Relaxed crystal structures

MgFe2As2 (P2/c), relaxed in r2SCAN:
{"group": "P2/c", "cell": {"a": 6.731, "b": 3.937, "c": 6.704, "beta": 91.27}, "sites": [["Mg", "2e", 0, 0.232, 0.25], ["Fe", "4g", 0.3908, 0.2285, 0.5879], ["As", "4g", 0.2447, 0.2732, 0.9231]]}

ScFe2Ge2 (Pbcm), relaxed in r2SCAN:
{"group": "Pbcm", "cell": {"a": 7.667, "b": 7.253, "c": 5.211}, "sites": [["Sc", "4d", 0.2451, 0.0939, 0.25], ["Fe", "4c", 0.6159, 0.25, 0], ["Fe", "4d", 0.1135, 0.4868, 0.25], ["Ge", "4c", 0.9505, 0.25, 0], ["Ge", "4d", 0.4134, 0.442, 0.25]]}

HfFe2Ge2 (Pbcm), relaxed in r2SCAN:
{"group": "Pbcm", "cell": {"a": 7.591, "b": 7.314, "c": 5.208}, "sites": [["Hf", "4d", 0.2488, 0.1034, 0.25], ["Fe", "4c", 0.618, 0.25, 0], ["Fe", "4d", 0.1115, 0.4893, 0.25], ["Ge", "4c", 0.9464, 0.25, 0], ["Ge", "4d", 0.4156, 0.4457, 0.25]]}

Mn2Fe2Ge (I4/mmm), relaxed in r2SCAN:
{"group": "I4/mmm", "cell": {"a": 3.095, "c": 13.419}, "sites": [["Ge", "2a", 0, 0, 0], ["Fe", "4e", 0, 0, 0.4096], ["Mn", "4e", 0, 0, 0.1988]]}

Mn2Fe2Zn (P4/nmm), relaxed in r2SCAN:
{"group": "P4/nmm", "origin": 2, "cell": {"a": 3.009, "c": 14.372}, "sites": [["Mn", "2c", 0.25, 0.25, 0.0522], ["Zn", "2c", 0.25, 0.25, 0.8387], ["Fe", "2c", 0.25, 0.25, 0.2622], ["Fe", "2c", 0.25, 0.25, 0.653], ["Mn", "2c", 0.25, 0.25, 0.451]]}

Mn2Fe2Al (I4/mmm), relaxed in r2SCAN:
{"group": "I4/mmm", "cell": {"a": 3.058, "c": 13.861}, "sites": [["Al", "2a", 0, 0, 0], ["Fe", "4e", 0, 0, 0.4059], ["Mn", "4e", 0, 0, 0.1993]]}

Mn2Fe2Co (P4/nmm), relaxed in r2SCAN:
{"group": "P4/nmm", "origin": 2, "cell": {"a": 2.895, "c": 14.535}, "sites": [["Mn", "2c", 0.25, 0.25, 0.0522], ["Co", "2c", 0.25, 0.25, 0.8481], ["Fe", "2c", 0.25, 0.25, 0.245], ["Fe", "2c", 0.25, 0.25, 0.6558], ["Mn", "2c", 0.25, 0.25, 0.4493]]}

Mn2Fe2Cu (P4/nmm), relaxed in r2SCAN:
{"group": "P4/nmm", "origin": 2, "cell": {"a": 3.022, "c": 13.914}, "sites": [["Mn", "2c", 0.25, 0.25, 0.0515], ["Cu", "2c", 0.25, 0.25, 0.8482], ["Fe", "2c", 0.25, 0.25, 0.2532], ["Fe", "2c", 0.25, 0.25, 0.6594], ["Mn", "2c", 0.25, 0.25, 0.4493]]}

Mn2Fe2Cu (P4/mmm), relaxed in r2SCAN:
{"group": "P4/mmm", "cell": {"a": 2.998, "c": 28.164}, "sites": [["Cu", "1a", 0, 0, 0], ["Mn", "2h", 0.5, 0.5, 0.0514], ["Mn", "2g", 0, 0, 0.1039], ["Fe", "2h", 0.5, 0.5, 0.157], ["Fe", "2g", 0, 0, 0.2024], ["Fe", "2h", 0.5, 0.5, 0.2519], ["Fe", "2g", 0, 0, 0.2974], ["Mn", "2h", 0.5, 0.5, 0.3503], ["Mn", "2g", 0, 0, 0.4028], ["Cu", "2h", 0.5, 0.5, 0.454], ["Cu", "1b", 0, 0, 0.5]]}
